Relaxed structures from a DFT study of the 180° domain wall on (10-10) in wurtzite Ga0.870Sc0.130N

They can include metastable forms and reference structures, such as a clean host or a free molecule. Learned potentials proposed many of the starting structures, and made any amorphous part.

The alloy with the wall at one place (Ga94N108Sc14), relaxed in r2SCAN+rVV10:
216
Lattice="10.3919 0 -0.0048 0 9.6638 0.0025 -0.0113 1.6171 25.1967" pbc="T T T"
N 8.034 5.556 0.927
N 2.888 5.651 0.934
N 8.1 8.647 0.887
N 2.912 2.24 0.958
Ga 4.879 2.307 1.002
Ga 10.027 2.344 0.989
Ga 4.859 5.581 0.984
Ga 10.02 5.556 0.975
Ga 10.069 8.737 0.962
N 2.845 8.757 1.02
Ga 4.825 8.754 1.022
N 8.049 2.404 1.058
Ga 7.433 7.131 1.837
Sc 7.471 0.644 1.883
N 0.254 0.711 1.873
Ga 2.227 0.696 1.872
N 5.406 0.697 1.919
Sc 2.283 3.948 1.878
N 0.219 3.952 1.877
N 5.438 3.955 1.899
Ga 7.414 4.007 1.875
N 0.282 7.146 1.889
Ga 2.228 7.17 1.89
N 5.484 7.16 1.903
Ga 10.021 3.979 3.731
N 8.085 4.073 3.689
N 2.873 7.155 3.747
Ga 4.826 7.153 3.747
N 8.067 7.166 3.682
Ga 10.019 7.161 3.732
N 8.139 0.609 3.814
N 2.823 0.716 3.754
Ga 4.779 0.711 3.766
Ga 10.064 0.69 3.759
Ga 4.816 3.957 3.782
N 2.879 3.953 3.864
Sc 7.468 2.35 4.646
Ga 7.436 5.611 4.641
N 0.252 2.344 4.653
Ga 2.222 2.329 4.695
N 5.379 2.329 4.668
N 0.282 5.568 4.664
Ga 2.233 5.571 4.699
N 5.471 5.564 4.683
N 0.296 8.747 4.663
Ga 7.431 8.708 4.665
Ga 2.24 8.757 4.671
N 5.458 8.757 4.657
Ga 4.76 2.333 6.515
Ga 10.082 2.346 6.53
N 2.853 5.571 6.539
Ga 4.803 5.56 6.53
N 8.104 5.637 6.456
Ga 10.044 5.579 6.508
N 8.107 8.653 6.471
Ga 10.043 8.731 6.498
N 2.855 8.769 6.528
Ga 4.816 8.759 6.506
N 2.797 2.317 6.557
N 8.159 2.369 6.551
N 5.438 0.72 7.361
Ga 7.428 7.147 7.444
N 0.216 0.695 7.455
Ga 2.191 0.699 7.462
Sc 7.515 0.681 7.463
N 5.359 3.938 7.46
N 0.263 3.968 7.466
Ga 2.23 3.962 7.457
Sc 7.446 4.001 7.5
N 0.289 7.163 7.46
Ga 2.237 7.165 7.459
N 5.462 7.16 7.46
N 2.775 0.712 9.319
Sc 4.852 0.723 9.338
Ga 10.033 0.709 9.344
N 2.849 3.963 9.304
Ga 4.807 3.971 9.338
Ga 10.051 3.961 9.339
Ga 4.839 7.138 9.325
N 8.068 7.137 9.295
N 2.879 7.152 9.295
Ga 10.026 7.16 9.295
N 8.117 3.979 9.444
N 8.066 0.717 9.466
N 0.27 2.327 10.221
Ga 2.214 2.359 10.208
N 0.281 5.582 10.235
Ga 2.231 5.566 10.234
Ga 2.212 8.735 10.215
N 0.262 8.753 10.246
N 5.503 2.434 10.303
Ga 7.449 2.38 10.295
N 5.469 5.554 10.259
Ga 7.43 5.57 10.292
N 5.505 8.676 10.297
Ga 7.448 8.713 10.264
N 2.9 2.431 12.022
N 2.888 8.671 12.032
Ga 4.839 2.385 12.133
N 8.097 2.422 12.1
Ga 10.027 2.353 12.064
N 2.883 5.557 12.084
Ga 4.825 5.553 12.12
N 8.073 5.569 12.141
Ga 10.025 5.573 12.08
Ga 4.828 8.723 12.12
N 8.103 8.658 12.066
Ga 10.033 8.729 12.105
N 0.283 3.956 12.892
Ga 2.258 3.968 12.96
N 5.462 3.97 13.037
Ga 7.444 3.96 13.002
N 0.28 7.148 13.022
Ga 2.258 7.134 12.987
N 5.436 7.141 13.027
Ga 7.422 7.157 13.006
N 0.145 10.383 13.035
Sc 2.304 10.389 13.005
N 5.352 10.38 13.036
Sc 7.524 10.369 13.056
N 2.395 3.934 14.918
N 7.542 3.855 14.946
N 7.463 7.292 14.935
Sc 0.283 3.931 14.953
Ga 5.522 3.925 14.982
Ga 0.353 7.188 14.988
N 2.35 7.174 14.951
Ga 5.495 7.205 14.973
Ga 0.32 10.363 15.011
Ga 5.503 10.382 15.004
N 2.299 10.402 15.053
N 7.47 10.388 15.113
Ga 2.97 5.545 15.82
Ga 2.941 2.344 15.896
N 4.893 2.328 15.882
Ga 8.126 2.302 15.944
N 4.955 5.568 15.88
Sc 8.049 5.598 15.908
N 10.105 5.647 15.918
Ga 2.932 8.785 15.874
N 4.878 8.784 15.905
Ga 8.138 8.794 15.911
N 10.087 8.767 15.882
N 10.066 2.233 15.958
N 2.284 5.482 17.639
Ga 5.535 2.328 17.732
Ga 0.342 5.556 17.75
Ga 0.325 8.796 17.745
N 2.263 8.84 17.683
Ga 0.344 2.304 17.783
N 2.298 2.331 17.755
N 7.49 2.349 17.792
Ga 5.537 5.568 17.767
Ga 5.562 8.777 17.754
N 7.521 8.762 17.767
N 7.48 5.552 17.897
Ga 2.919 3.949 18.616
N 4.863 3.941 18.57
Ga 2.94 10.378 18.632
Ga 8.156 3.935 18.721
N 10.11 3.941 18.665
Sc 2.876 7.158 18.692
N 4.954 7.182 18.69
Ga 8.152 7.176 18.716
N 10.14 7.172 18.702
N 4.909 10.385 18.668
Ga 8.126 10.385 18.671
N 10.077 10.377 18.687
Ga 0.338 3.98 20.527
Sc 5.521 3.954 20.54
N 2.306 4.06 20.473
N 7.516 7.186 20.542
Ga 0.328 10.342 20.526
N 2.269 10.268 20.451
Ga 5.548 10.371 20.536
N 7.513 10.378 20.514
N 7.604 3.931 20.582
Ga 0.328 7.179 20.591
Ga 5.556 7.2 20.555
N 2.26 7.179 20.669
Ga 8.19 2.295 21.448
Ga 8.164 5.587 21.446
Sc 2.834 2.308 21.457
N 4.897 2.251 21.505
N 10.181 2.327 21.461
Ga 2.923 5.594 21.508
N 10.113 5.562 21.484
N 4.865 5.657 21.511
Ga 2.951 8.774 21.477
N 4.909 8.789 21.471
Ga 8.13 8.783 21.453
N 10.076 8.781 21.481
N 7.46 5.679 23.241
N 7.485 2.211 23.257
Ga 5.54 2.27 23.337
Ga 5.528 5.618 23.332
Ga 0.352 8.779 23.328
N 2.298 8.806 23.322
Ga 5.533 8.791 23.339
N 7.476 8.773 23.282
Ga 0.339 2.343 23.376
N 2.275 2.329 23.445
N 2.311 5.546 23.371
Ga 0.352 5.56 23.356
Ga 2.959 3.929 24.236
N 5.003 3.947 24.224
Sc 8.011 3.965 24.21
N 10.118 3.956 24.232
Ga 2.931 7.204 24.199
N 4.911 7.193 24.234
Ga 8.115 7.205 24.177
N 10.108 7.179 24.213
Ga 8.146 10.328 24.163
N 10.127 10.381 24.203
Ga 2.902 10.379 24.271
N 4.891 10.371 24.265

The alloy with the wall at one place (Ga94N108Sc14), relaxed in r2SCAN+rVV10:
216
Lattice="10.3919 0 0.0045 0 9.6638 0.002 0.0111 1.6157 25.1985" pbc="T T T"
N 8.093 2.43 0.94
N 8.115 8.677 0.934
Sc 10.221 8.74 0.935
N 2.737 8.751 0.944
N 2.832 2.342 0.961
Ga 4.819 2.337 0.988
Ga 10.068 2.373 0.989
Ga 4.877 5.54 0.996
Ga 10.048 5.525 1.029
Ga 4.784 8.766 0.992
N 8.074 5.549 1.115
N 2.904 5.554 1.054
Ga 2.225 0.739 1.863
N 5.391 0.718 1.851
Sc 7.473 0.712 1.869
N 0.293 3.941 1.909
Ga 2.239 3.95 1.875
N 5.485 3.927 1.889
Ga 7.434 3.945 1.916
Ga 2.255 7.122 1.938
N 5.467 7.164 1.871
Ga 7.438 7.162 1.912
N 0.265 0.818 1.959
N 0.325 7.041 1.98
N 2.89 0.627 3.673
Ga 4.831 0.699 3.71
N 2.908 4.003 3.688
Ga 4.845 3.959 3.741
Ga 4.84 7.15 3.732
Ga 10.023 0.744 3.813
N 8.051 3.923 3.768
Ga 10.012 3.936 3.77
Ga 10.029 7.132 3.791
N 2.884 7.163 3.782
N 8.077 7.164 3.772
N 8.084 0.729 3.857
N 5.522 8.765 4.547
Ga 2.24 5.537 4.648
Sc 2.298 2.321 4.699
N 5.422 2.322 4.687
Ga 7.416 2.336 4.707
N 0.226 2.352 4.717
N 0.274 5.53 4.702
Ga 7.437 5.546 4.663
N 5.485 5.554 4.666
N 0.254 8.765 4.688
Ga 2.22 8.768 4.656
Ga 7.46 8.765 4.683
N 8.062 2.357 6.532
N 2.904 5.442 6.471
Ga 4.85 5.503 6.526
N 8.059 5.529 6.505
Ga 10.012 5.533 6.547
Sc 4.929 8.802 6.526
N 2.858 8.864 6.49
Ga 10.014 2.346 6.565
Ga 4.846 2.354 6.592
N 8.004 8.768 6.571
Ga 9.994 8.775 6.554
N 2.904 2.327 6.678
Ga 7.433 3.943 7.45
N 0.261 0.722 7.461
Ga 2.221 0.728 7.497
Ga 7.445 0.778 7.461
N 0.27 3.946 7.486
Ga 2.229 3.933 7.485
N 5.488 3.945 7.477
Sc 2.261 7.144 7.451
N 5.458 7.063 7.521
Ga 7.429 7.1 7.458
N 0.19 7.157 7.46
N 5.51 0.822 7.552
N 8.12 0.839 9.257
Ga 10.044 0.753 9.324
Ga 4.83 3.94 9.329
N 8.087 3.935 9.283
Ga 10.032 3.95 9.349
N 2.884 3.963 9.324
N 8.087 7.038 9.275
Ga 10.022 7.115 9.336
N 2.858 0.707 9.361
Ga 4.823 0.745 9.377
Ga 4.838 7.147 9.385
N 2.897 7.15 9.421
N 0.267 2.34 10.218
Ga 2.246 2.362 10.196
N 5.461 2.353 10.242
Ga 7.454 2.366 10.186
N 0.29 5.541 10.248
N 5.437 5.532 10.232
Ga 7.418 5.488 10.171
N 0.19 8.769 10.227
Ga 2.23 8.751 10.235
N 5.433 8.781 10.239
Sc 7.54 8.792 10.213
Ga 2.28 5.539 10.266
N 7.563 2.34 12.133
N 2.308 2.433 12.127
N 7.495 5.431 12.091
Ga 5.575 2.346 12.188
Ga 0.34 2.359 12.175
Ga 0.377 5.542 12.209
N 2.356 5.541 12.211
Ga 5.525 5.516 12.177
N 2.297 8.685 12.153
Ga 0.329 8.753 12.199
Ga 5.558 8.792 12.194
N 7.537 8.853 12.256
Ga 8.164 3.916 13.041
N 4.916 3.927 13.096
N 10.113 3.945 13.099
Ga 2.97 3.952 13.085
Ga 2.975 7.141 13.07
Sc 8.124 7.094 13.08
N 10.191 7.145 13.121
N 4.946 7.157 13.074
Sc 2.916 10.397 13.076
N 4.98 10.403 13.074
N 10.157 10.397 13.105
Ga 8.18 10.452 13.075
Ga 0.374 3.941 14.946
N 2.326 3.937 14.942
Ga 5.577 3.938 14.935
N 7.53 3.951 14.887
Ga 5.574 10.431 14.928
N 7.511 10.52 14.891
Ga 5.528 7.135 14.96
N 7.454 7.054 15.01
Ga 0.424 7.157 14.966
N 2.38 7.162 14.953
Ga 0.381 10.396 14.989
N 2.318 10.398 15.062
Ga 8.16 2.394 15.842
N 4.909 5.52 15.849
N 4.953 8.801 15.834
N 4.919 2.349 15.867
N 10.124 2.348 15.883
Ga 2.966 2.353 15.896
Ga 2.967 5.536 15.865
Ga 8.161 5.496 15.87
N 10.135 5.548 15.873
Ga 2.983 8.778 15.891
Sc 8.118 8.793 15.85
N 10.207 8.763 15.89
Ga 0.398 2.345 17.725
N 2.351 2.354 17.739
Ga 5.549 2.361 17.716
N 7.487 2.422 17.655
Ga 0.396 5.54 17.717
N 2.345 5.537 17.718
Ga 5.552 5.516 17.687
N 7.495 5.457 17.685
Ga 0.446 8.779 17.735
N 2.399 8.777 17.749
Ga 5.514 8.79 17.71
N 7.444 8.788 17.765
N 4.923 7.144 18.549
Ga 8.159 3.932 18.644
N 10.125 3.946 18.649
Ga 2.968 7.145 18.633
N 10.221 10.389 18.649
Ga 2.974 3.946 18.658
N 4.923 3.945 18.673
Sc 8.157 7.127 18.69
N 10.244 7.16 18.655
Ga 2.98 10.409 18.656
N 4.951 10.409 18.676
Sc 8.137 10.443 18.697
Ga 0.362 3.945 20.495
N 2.315 3.925 20.488
Ga 5.568 3.918 20.527
N 7.534 3.926 20.503
Ga 0.412 7.156 20.514
N 2.398 7.159 20.527
Ga 0.387 10.4 20.511
N 2.339 10.419 20.496
Sc 5.469 7.166 20.559
Ga 5.55 10.423 20.567
N 7.536 7.159 20.655
N 7.492 10.414 20.651
Ga 2.977 2.347 21.432
N 10.118 2.351 21.417
Ga 2.949 5.491 21.435
Ga 8.18 5.516 21.45
N 10.143 5.55 21.441
Ga 2.953 8.833 21.424
N 10.138 8.768 21.404
N 4.927 2.35 21.476
Ga 8.159 2.352 21.496
N 4.885 5.438 21.511
Ga 8.17 8.798 21.481
N 4.883 8.887 21.523
N 2.295 8.868 23.233
N 2.325 2.342 23.279
Ga 5.56 2.337 23.345
N 7.513 2.344 23.35
Ga 0.383 2.355 23.254
N 7.507 5.435 23.251
Ga 0.362 5.528 23.308
N 2.296 5.454 23.252
Ga 5.569 5.485 23.325
Ga 0.362 8.784 23.253
Ga 5.567 8.843 23.343
N 7.503 8.875 23.291
N 10.147 10.406 24.067
Ga 2.94 3.917 24.194
N 4.921 3.926 24.244
Ga 8.171 3.933 24.205
N 10.152 3.926 24.214
Sc 2.916 7.168 24.204
N 5.08 7.159 24.232
N 10.217 7.169 24.243
Ga 2.923 10.413 24.172
N 4.9 10.411 24.248
Ga 8.184 10.405 24.19
Sc 8.052 7.153 24.256

The alloy with the wall at one place (Ga94N108Sc14), relaxed in r2SCAN+rVV10:
216
Lattice="10.3919 0 0 0 9.6638 0 0.0219 1.621 25.1981" pbc="T T T"
N 8.092 2.43 0.942
N 8.114 8.678 0.936
Sc 10.22 8.74 0.933
N 2.735 8.751 0.942
N 2.83 2.343 0.956
Ga 4.817 2.338 0.983
Ga 10.066 2.373 0.989
Ga 4.876 5.54 0.992
Ga 10.046 5.525 1.029
Ga 4.783 8.767 0.988
N 8.072 5.549 1.118
N 2.901 5.555 1.051
N 5.391 0.721 1.844
Ga 2.223 0.741 1.859
Sc 7.473 0.713 1.87
N 0.29 3.941 1.916
Ga 2.236 3.95 1.871
N 5.483 3.928 1.884
Ga 7.433 3.945 1.919
Ga 2.253 7.123 1.935
N 5.466 7.163 1.865
Ga 7.436 7.163 1.911
N 0.262 0.818 1.964
N 0.323 7.042 1.985
N 2.888 0.63 3.667
Ga 4.831 0.703 3.703
N 2.905 4.003 3.682
Ga 4.843 3.96 3.736
Ga 4.84 7.15 3.725
Ga 10.023 0.745 3.818
N 8.05 3.924 3.773
Ga 10.011 3.936 3.777
Ga 10.028 7.133 3.794
N 2.883 7.164 3.781
N 8.076 7.164 3.771
N 8.083 0.732 3.861
N 5.527 8.767 4.529
Ga 2.229 5.536 4.637
Ga 2.209 8.771 4.645
Sc 2.295 2.321 4.694
N 5.419 2.325 4.68
Ga 7.41 2.336 4.707
N 0.225 2.35 4.728
N 0.268 5.533 4.713
Ga 7.437 5.549 4.66
N 5.485 5.555 4.658
N 0.248 8.766 4.699
Ga 7.462 8.766 4.677
N 8.072 2.354 6.536
N 2.899 5.426 6.452
Ga 4.834 5.493 6.514
N 8.07 5.542 6.51
Sc 4.909 8.813 6.502
N 2.849 8.877 6.474
Ga 10.015 2.34 6.583
Ga 4.835 2.364 6.59
Ga 10.023 5.544 6.571
N 8.018 8.763 6.571
Ga 10.007 8.772 6.58
N 2.906 2.33 6.676
Ga 7.452 0.773 7.427
Ga 7.454 3.947 7.419
N 5.483 3.95 7.439
Sc 2.327 7.142 7.438
Ga 7.415 7.107 7.421
N 0.242 0.724 7.471
Ga 2.246 0.73 7.472
N 5.485 0.821 7.493
N 0.253 3.944 7.47
Ga 2.246 3.933 7.457
N 5.381 7.071 7.48
N 0.212 7.159 7.474
N 7.526 0.823 9.348
N 7.489 7.054 9.344
Ga 0.359 0.725 9.432
N 2.347 0.713 9.429
Ga 5.546 0.769 9.423
Ga 0.347 3.947 9.423
Ga 5.548 3.945 9.398
N 7.534 3.932 9.356
N 2.324 3.966 9.402
Ga 5.518 7.108 9.421
Ga 0.372 7.153 9.43
N 2.354 7.142 9.491
Ga 8.161 5.502 10.244
N 10.114 2.338 10.304
Ga 2.958 2.361 10.268
N 4.91 2.357 10.313
Ga 8.168 2.367 10.26
Ga 2.956 5.532 10.34
N 4.895 5.521 10.318
N 10.118 5.552 10.321
Ga 2.98 8.761 10.313
N 4.956 8.775 10.297
Sc 8.119 8.779 10.259
N 10.189 8.769 10.318
N 7.548 2.343 12.111
N 2.292 2.438 12.094
N 7.484 5.438 12.06
N 2.346 8.693 12.146
Ga 5.592 2.345 12.152
Ga 0.359 2.365 12.152
Ga 0.397 5.545 12.175
N 2.345 5.539 12.192
Ga 5.551 5.512 12.152
Ga 0.403 8.751 12.172
Ga 5.559 8.793 12.183
N 7.496 8.851 12.22
Ga 8.158 3.922 13.047
Ga 2.966 3.95 13.092
N 4.923 3.925 13.089
N 10.116 3.951 13.09
Ga 2.98 7.134 13.093
N 4.954 7.147 13.076
Sc 8.126 7.104 13.081
N 10.208 7.153 13.106
Sc 2.913 10.414 13.099
N 4.979 10.412 13.072
Ga 8.178 10.443 13.068
N 10.173 10.392 13.092
Ga 0.369 3.942 14.939
N 2.325 3.934 14.944
Ga 5.571 3.936 14.928
N 7.527 3.951 14.886
Ga 5.573 10.432 14.921
N 7.514 10.515 14.883
Ga 5.529 7.132 14.957
N 7.458 7.054 15.004
Ga 0.42 7.157 14.959
N 2.378 7.159 14.963
Ga 0.373 10.395 14.983
N 2.313 10.397 15.073
Ga 8.16 2.393 15.839
N 4.909 5.518 15.85
N 4.955 8.8 15.833
N 4.919 2.347 15.868
N 10.122 2.348 15.877
Ga 2.966 2.352 15.903
Ga 2.967 5.533 15.87
Ga 8.162 5.495 15.871
N 10.134 5.548 15.868
Ga 2.985 8.776 15.896
Sc 8.118 8.792 15.854
N 10.205 8.762 15.886
Ga 0.396 2.344 17.723
N 2.35 2.353 17.742
Ga 5.548 2.36 17.715
N 7.487 2.42 17.652
Ga 0.394 5.54 17.717
N 2.344 5.535 17.721
Ga 5.552 5.515 17.687
N 7.495 5.457 17.684
Ga 0.445 8.778 17.734
Ga 5.513 8.79 17.71
N 2.398 8.776 17.752
N 7.443 8.787 17.767
N 4.922 7.143 18.549
Ga 8.158 3.931 18.642
N 10.124 3.945 18.644
Ga 2.967 7.144 18.635
N 10.219 10.388 18.644
Ga 2.973 3.945 18.661
N 4.922 3.944 18.673
Sc 8.157 7.125 18.692
N 10.244 7.16 18.651
Ga 2.979 10.408 18.658
N 4.95 10.409 18.676
Sc 8.136 10.443 18.698
Ga 0.361 3.944 20.495
N 2.314 3.925 20.489
Ga 5.568 3.917 20.527
N 7.533 3.925 20.501
Ga 0.411 7.155 20.515
N 2.397 7.158 20.528
Ga 0.386 10.4 20.511
N 2.337 10.419 20.497
Sc 5.469 7.165 20.558
Ga 5.549 10.423 20.567
N 7.535 7.158 20.656
N 7.491 10.414 20.652
Ga 2.975 2.346 21.431
N 10.117 2.351 21.413
Ga 2.947 5.491 21.435
Ga 8.18 5.516 21.45
N 10.142 5.55 21.438
Ga 2.952 8.833 21.424
N 10.136 8.767 21.401
N 4.926 2.349 21.475
Ga 8.158 2.352 21.497
N 4.883 5.438 21.509
Ga 8.169 8.798 21.482
N 4.882 8.886 21.523
N 2.293 8.868 23.233
N 2.323 2.342 23.278
Ga 5.559 2.337 23.343
Ga 0.381 2.355 23.255
N 7.506 5.435 23.251
Ga 0.361 5.528 23.309
N 2.294 5.454 23.251
Ga 5.569 5.485 23.323
Ga 0.36 8.784 23.254
Ga 5.566 8.842 23.342
N 7.503 8.875 23.293
N 7.512 2.344 23.35
N 10.146 10.405 24.065
Ga 2.939 3.917 24.191
N 4.92 3.927 24.24
Ga 8.17 3.933 24.206
N 10.151 3.925 24.213
Sc 2.914 7.168 24.202
N 5.078 7.158 24.229
N 10.216 7.169 24.242
Ga 2.922 10.413 24.17
N 4.898 10.411 24.246
Ga 8.184 10.404 24.191
Sc 8.051 7.152 24.258

The alloy with the wall at one place (Ga94N108Sc14), relaxed in r2SCAN+rVV10:
216
Lattice="10.3919 0 0 0 9.6638 0 0.0219 1.621 25.1981" pbc="T T T"
N 8.103 2.43 0.944
N 8.125 8.677 0.94
Sc 10.231 8.74 0.935
N 2.748 8.751 0.949
N 2.843 2.342 0.966
Ga 4.829 2.337 0.992
Ga 10.078 2.373 0.989
Ga 4.888 5.54 1
Ga 10.058 5.525 1.029
Ga 4.794 8.766 0.996
N 8.084 5.549 1.121
N 2.914 5.555 1.059
Ga 2.237 0.739 1.868
N 5.402 0.718 1.855
Sc 7.484 0.713 1.874
N 0.304 3.941 1.914
N 5.496 3.927 1.893
Ga 7.445 3.945 1.923
Ga 2.25 3.95 1.88
Ga 2.266 7.123 1.943
N 5.479 7.164 1.875
Ga 7.449 7.162 1.918
N 0.276 0.818 1.963
N 0.336 7.041 1.985
N 2.902 0.629 3.677
Ga 4.843 0.7 3.715
N 2.921 4.004 3.692
Ga 4.857 3.959 3.745
Ga 4.853 7.15 3.735
Ga 10.036 0.745 3.813
N 8.064 3.924 3.774
Ga 10.024 3.936 3.77
Ga 10.042 7.133 3.792
N 2.897 7.164 3.786
N 8.09 7.164 3.777
N 8.097 0.729 3.862
N 5.535 8.766 4.551
Sc 2.312 2.321 4.705
N 5.436 2.323 4.691
Ga 7.43 2.336 4.714
N 0.239 2.352 4.721
N 0.287 5.53 4.708
Ga 2.254 5.538 4.652
Ga 7.452 5.548 4.671
N 5.499 5.554 4.669
N 0.268 8.767 4.694
Ga 2.235 8.77 4.663
Ga 7.473 8.766 4.688
N 8.077 2.358 6.539
N 2.919 5.442 6.473
Ga 4.863 5.503 6.526
N 8.074 5.53 6.514
Ga 10.026 5.533 6.548
Sc 4.946 8.8 6.531
N 2.877 8.867 6.495
Ga 10.029 2.345 6.563
Ga 4.86 2.355 6.595
N 8.018 8.769 6.575
Ga 10.007 8.778 6.553
N 2.921 2.328 6.682
N 0.276 0.724 7.469
Ga 2.239 0.729 7.508
Ga 7.468 0.778 7.472
N 0.288 3.944 7.49
Ga 2.251 3.934 7.495
N 5.503 3.947 7.481
Ga 7.45 3.944 7.461
Sc 2.275 7.145 7.454
N 5.478 7.057 7.527
Ga 7.451 7.102 7.472
N 0.201 7.16 7.464
N 5.53 0.823 7.552
N 8.141 0.832 9.27
Ga 10.075 0.751 9.329
Ga 4.851 3.948 9.328
N 8.093 3.936 9.29
Ga 10.047 3.943 9.339
N 2.894 3.968 9.33
N 8.101 7.058 9.294
Ga 10.044 7.13 9.333
N 2.861 0.712 9.368
Ga 4.828 0.746 9.363
N 2.899 7.14 9.418
Ga 4.848 7.13 9.377
Ga 2.249 2.366 10.237
Ga 7.455 2.365 10.217
Ga 7.441 5.496 10.219
Sc 7.504 8.801 10.231
N 0.298 2.346 10.269
N 5.496 2.35 10.255
N 0.311 5.541 10.259
Ga 2.26 5.539 10.292
N 5.483 5.529 10.288
Ga 2.233 8.748 10.272
N 0.252 8.77 10.262
N 5.427 8.777 10.253
N 2.927 2.455 12.042
N 8.137 5.432 12.018
N 8.089 2.337 12.069
Ga 10.047 2.328 12.132
Ga 4.856 2.383 12.09
N 2.886 5.541 12.143
Ga 4.836 5.538 12.141
Ga 10.064 5.515 12.106
N 2.88 8.668 12.089
Ga 4.821 8.734 12.107
Ga 10.074 8.81 12.162
N 8.135 8.881 12.189
N 0.282 3.931 13.027
N 5.493 3.944 13.016
Ga 7.476 3.918 12.973
Ga 2.264 3.955 13.017
N 0.233 7.147 13.034
Ga 2.257 7.128 13.022
Sc 7.533 7.112 13.028
N 5.429 7.152 13.025
N 0.296 10.41 13.047
N 5.367 10.391 12.994
Ga 7.413 10.456 12.985
Sc 2.406 10.408 13.054
N 7.551 3.955 14.918
N 7.46 10.525 14.9
Ga 0.348 3.939 14.983
N 2.329 3.936 14.979
Ga 5.564 3.94 14.964
Ga 5.522 7.14 14.978
Ga 0.365 7.154 15.001
N 2.347 7.158 14.982
Ga 0.395 10.4 15.004
Ga 5.5 10.428 14.96
N 7.494 7.066 15.054
N 2.365 10.398 15.112
Ga 8.157 2.384 15.825
N 4.906 5.527 15.849
N 4.937 8.787 15.843
Sc 8.129 8.82 15.835
N 10.118 2.335 15.883
Ga 2.969 2.365 15.913
N 4.907 2.36 15.88
Ga 2.965 5.539 15.856
Ga 8.166 5.494 15.881
N 10.123 5.544 15.887
Ga 2.978 8.76 15.898
N 10.208 8.779 15.892
Ga 0.4 2.342 17.736
Ga 5.558 2.361 17.727
N 7.494 2.418 17.652
Ga 0.405 5.539 17.732
N 2.353 5.536 17.722
Ga 5.554 5.516 17.695
N 7.493 5.454 17.696
Ga 0.451 8.779 17.747
Ga 5.522 8.789 17.717
N 2.35 2.355 17.755
N 2.4 8.772 17.762
N 7.449 8.795 17.759
Ga 8.16 3.929 18.646
N 10.127 3.944 18.649
Ga 2.971 7.142 18.641
N 4.928 7.144 18.554
Ga 2.976 3.947 18.666
N 4.926 3.944 18.677
Sc 8.157 7.131 18.684
N 10.246 7.16 18.654
Ga 2.982 10.407 18.661
N 4.954 10.409 18.679
Sc 8.139 10.444 18.7
N 10.223 10.387 18.652
Ga 0.367 3.943 20.501
N 2.32 3.926 20.496
Ga 5.574 3.917 20.533
N 7.539 3.923 20.507
Ga 0.416 7.155 20.52
N 2.402 7.157 20.535
Ga 0.393 10.399 20.518
N 2.344 10.418 20.503
Sc 5.477 7.164 20.564
Ga 5.555 10.422 20.572
N 7.543 7.159 20.654
N 7.496 10.413 20.656
Ga 2.982 2.346 21.437
N 10.123 2.35 21.418
Ga 2.954 5.491 21.443
N 10.148 5.55 21.441
Ga 2.959 8.832 21.43
N 10.143 8.767 21.405
N 4.932 2.349 21.48
Ga 8.164 2.35 21.501
N 4.89 5.438 21.515
Ga 8.186 5.516 21.45
Ga 8.176 8.797 21.485
N 4.889 8.885 21.528
N 2.302 8.867 23.24
N 2.332 2.342 23.285
Ga 5.568 2.336 23.349
Ga 0.39 2.355 23.259
N 7.515 5.435 23.254
Ga 0.369 5.528 23.312
N 2.303 5.454 23.259
Ga 5.578 5.484 23.329
Ga 0.369 8.783 23.258
Ga 5.575 8.842 23.347
N 7.511 8.875 23.296
N 7.52 2.343 23.355
N 10.155 10.405 24.068
Ga 2.948 3.916 24.2
N 4.929 3.926 24.248
Ga 8.179 3.933 24.209
N 10.16 3.925 24.215
Sc 2.926 7.167 24.21
N 5.09 7.158 24.237
N 10.224 7.168 24.244
Ga 2.931 10.412 24.177
Ga 8.192 10.404 24.195
Sc 8.058 7.152 24.262
N 4.908 10.41 24.252
